Relaxed structures: Fm-3m Al(110) on P63/m Si3N4(10-10)

4 cells of Al(110) on 2 of Si3N4(10-10), with [1-10] along [0001]; the film is strained by +3.2% and −4.5% in the plane and +1.3% along its normal. The learned potential PET-MAD placed the film on the substrate, for up to three pairs of terminations. DFT then relaxed up to 6 Å on each side of the interface, with the rest of the substrate held and the rest of the film rigid, and the same atoms of each slab alone.

The interface (Al36N48Si36), relaxed in r2SCAN+rVV10:
120
Lattice="5.8054 0 0 0 7.5971 0 0 0 44.8" pbc="T T F"
N 2.179 3.792 6.693
N 5.082 3.792 6.693
N 2.175 6.566 6.811
N 5.078 6.566 6.811
Si 0.724 7.366 6.872
Si 3.627 7.366 6.872
N 0.725 1.39 6.995
N 3.628 1.39 6.995
Si 2.177 2.332 7.399
Si 5.08 2.332 7.399
Si 2.178 5.009 7.767
Si 5.08 5.009 7.767
N 0.726 5.274 8.722
N 3.629 5.274 8.722
N 2.177 2.349 9.156
N 5.08 2.349 9.156
Si 0.726 2.409 10.098
Si 3.629 2.409 10.098
Si 0.724 5.399 10.459
Si 3.627 5.399 10.459
N 2.175 6.233 10.901
N 5.078 6.233 10.901
N 0.725 1.015 11.117
N 3.628 1.015 11.117
N 0.725 3.803 11.123
N 3.628 3.803 11.123
Si 2.177 0.215 11.61
Si 5.08 0.215 11.61
Si 0.726 3.583 12.845
Si 3.628 3.583 12.845
N 2.177 0 13.324
N 5.08 0 13.324
N 2.177 2.776 13.345
N 5.08 2.776 13.345
N 0.726 5.169 13.545
N 3.628 5.169 13.545
Si 2.177 6.005 13.995
Si 5.08 6.005 13.995
Si 2.177 1.377 14.367
Si 5.08 1.377 14.367
N 0.726 1.406 15.316
N 3.628 1.406 15.316
N 2.177 6.191 15.718
N 5.08 6.191 15.718
Si 0.726 6.22 16.666
Si 3.628 6.22 16.666
Si 0.726 1.592 17.039
Si 3.628 1.592 17.039
N 2.177 2.428 17.488
N 5.08 2.428 17.488
N 0.726 0 17.71
N 3.628 0 17.71
N 0.726 4.821 17.689
N 3.628 4.821 17.689
Si 2.177 4.014 18.189
Si 5.08 4.014 18.189
Si 0.726 7.382 19.424
Si 3.628 7.382 19.424
N 2.176 3.799 19.899
N 5.081 3.799 19.898
N 2.177 6.575 19.927
N 5.08 6.575 19.927
N 0.726 1.369 20.136
N 3.629 1.369 20.136
Si 2.177 2.213 20.576
Si 5.08 2.212 20.576
Si 2.177 5.172 20.945
Si 5.08 5.172 20.945
N 0.726 5.191 21.895
N 3.629 5.191 21.895
N 2.177 2.444 22.295
N 5.08 2.444 22.296
Si 0.726 2.364 23.236
Si 3.629 2.364 23.236
Si 0.726 5.296 23.619
Si 3.629 5.296 23.619
N 0.726 0.876 24.081
N 3.629 0.876 24.081
N 2.177 6.08 24.113
N 5.08 6.079 24.112
N 0.726 3.699 24.387
N 3.629 3.699 24.387
Si 2.178 0.14 24.733
Si 5.08 0.14 24.733
Al 2.178 3.733 25.805
Al 5.08 3.733 25.805
Al 2.178 0.051 27.138
Al 5.08 0.051 27.138
Al 0.727 5.341 27.623
Al 3.629 5.341 27.623
Al 0.727 2.381 27.858
Al 3.63 2.381 27.858
Al 2.18 4.099 29.58
Al 5.083 4.099 29.58
Al 2.182 0.391 29.664
Al 5.084 0.391 29.664
Al 0.73 2.271 31.032
Al 3.632 2.271 31.032
Al 0.73 6.029 30.987
Al 3.632 6.029 30.987
Al 2.181 0.361 32.49
Al 5.084 0.361 32.49
Al 2.181 4.16 32.49
Al 5.084 4.16 32.49
Al 0.732 2.258 33.932
Al 3.635 2.258 33.932
Al 0.732 6.056 33.932
Al 3.635 6.056 33.932
Al 2.184 0.36 35.332
Al 5.087 0.36 35.332
Al 2.184 4.158 35.332
Al 5.087 4.158 35.332
Al 0.735 2.258 36.796
Al 3.637 2.258 36.796
Al 0.735 6.056 36.796
Al 3.637 6.056 36.796
Al 2.186 0.359 38.153
Al 5.089 0.359 38.153
Al 2.186 4.158 38.153
Al 5.089 4.158 38.153

The strained slab of Fm-3m Al(110) alone (Al36), relaxed in r2SCAN+rVV10:
36
Lattice="5.8054 0 0 0 7.5971 0 0 0 25.6" pbc="T T F"
Al 2.188 0.464 7.142
Al 5.09 0.464 7.142
Al 2.188 4.262 7.142
Al 5.09 4.263 7.142
Al 0.736 2.364 8.463
Al 3.639 2.364 8.463
Al 0.736 6.162 8.463
Al 3.638 6.163 8.463
Al 2.186 0.465 9.947
Al 5.089 0.465 9.947
Al 2.186 4.264 9.947
Al 5.089 4.264 9.947
Al 0.734 2.365 11.374
Al 3.636 2.365 11.374
Al 0.734 6.163 11.374
Al 3.636 6.163 11.374
Al 2.183 0.467 12.796
Al 5.086 0.467 12.796
Al 2.183 4.265 12.796
Al 5.086 4.265 12.796
Al 0.734 2.363 14.237
Al 3.637 2.363 14.237
Al 0.734 6.162 14.237
Al 3.637 6.162 14.237
Al 2.186 0.466 15.637
Al 5.089 0.466 15.637
Al 2.186 4.264 15.637
Al 5.089 4.264 15.637
Al 0.737 2.363 17.102
Al 3.639 2.363 17.102
Al 0.737 6.162 17.102
Al 3.639 6.162 17.102
Al 2.189 0.465 18.459
Al 5.091 0.465 18.459
Al 2.189 4.263 18.459
Al 5.091 4.263 18.459
